Relaxed point defects in ScHf7In8Au8 (F-43m)

Each is one defect in a periodic cell, named by the atoms that it adds and removes. Nearby atoms may have rearranged, and its site needn't be the most stable one. Unless it was free, the lattice is the bulk crystal's, which may come from another functional.

One interstitial H atom (Au16HHf14In16Sc2), relaxed in r2SCAN with the lattice free:
49
Lattice="-6.4449 0.001 6.4449 6.4399 -0.0002 6.4399 -0.0011 12.8854 0.0008" pbc="T T T"
In 0.064 0.012 3.245
Hf 0.001 3.217 3.193
In 0.003 6.424 3.206
Hf 0.016 9.619 3.205
Au -1.606 1.594 4.813
Au 1.629 4.801 4.785
Au -1.63 8.055 4.783
Au 1.61 11.225 4.807
In 3.17 0.014 6.351
Hf -3.221 3.21 6.417
In 0 3.219 6.414
Hf 3.222 3.218 6.414
In -3.209 6.428 6.413
Sc 0 6.425 6.415
In 3.209 6.424 6.412
Hf -3.219 9.644 6.416
In -0.006 9.628 6.421
Hf 3.211 9.617 6.4
In -3.233 12.87 6.419
Hf -0.015 12.864 6.431
Au -4.813 1.612 8.044
Au 1.602 1.594 8.021
Au -1.628 4.802 8.043
Au 4.835 4.821 8.02
Au -4.837 8.035 8.02
Au 1.632 8.055 8.045
Au 4.821 11.213 8.035
Au -1.607 11.258 8.022
H 4.754 0.091 8.083
In -3.222 3.206 9.637
Hf -0.002 3.211 9.636
In 3.221 3.209 9.634
Hf -3.221 6.426 9.636
In 0.002 6.428 9.624
Hf 3.222 6.425 9.634
In -3.214 9.641 9.629
Hf -0.001 9.644 9.634
In 3.208 9.661 9.646
Hf -3.205 12.866 9.62
In -0.004 12.87 9.648
Hf 3.201 0.01 9.655
Au -1.629 1.613 11.228
Au 1.606 4.818 11.249
Au 1.627 11.251 11.228
Au -1.605 8.034 11.252
Sc 0.023 0.007 12.832
In 0.013 9.668 12.842
In -0.003 3.197 12.858
Hf -0.003 6.425 12.858
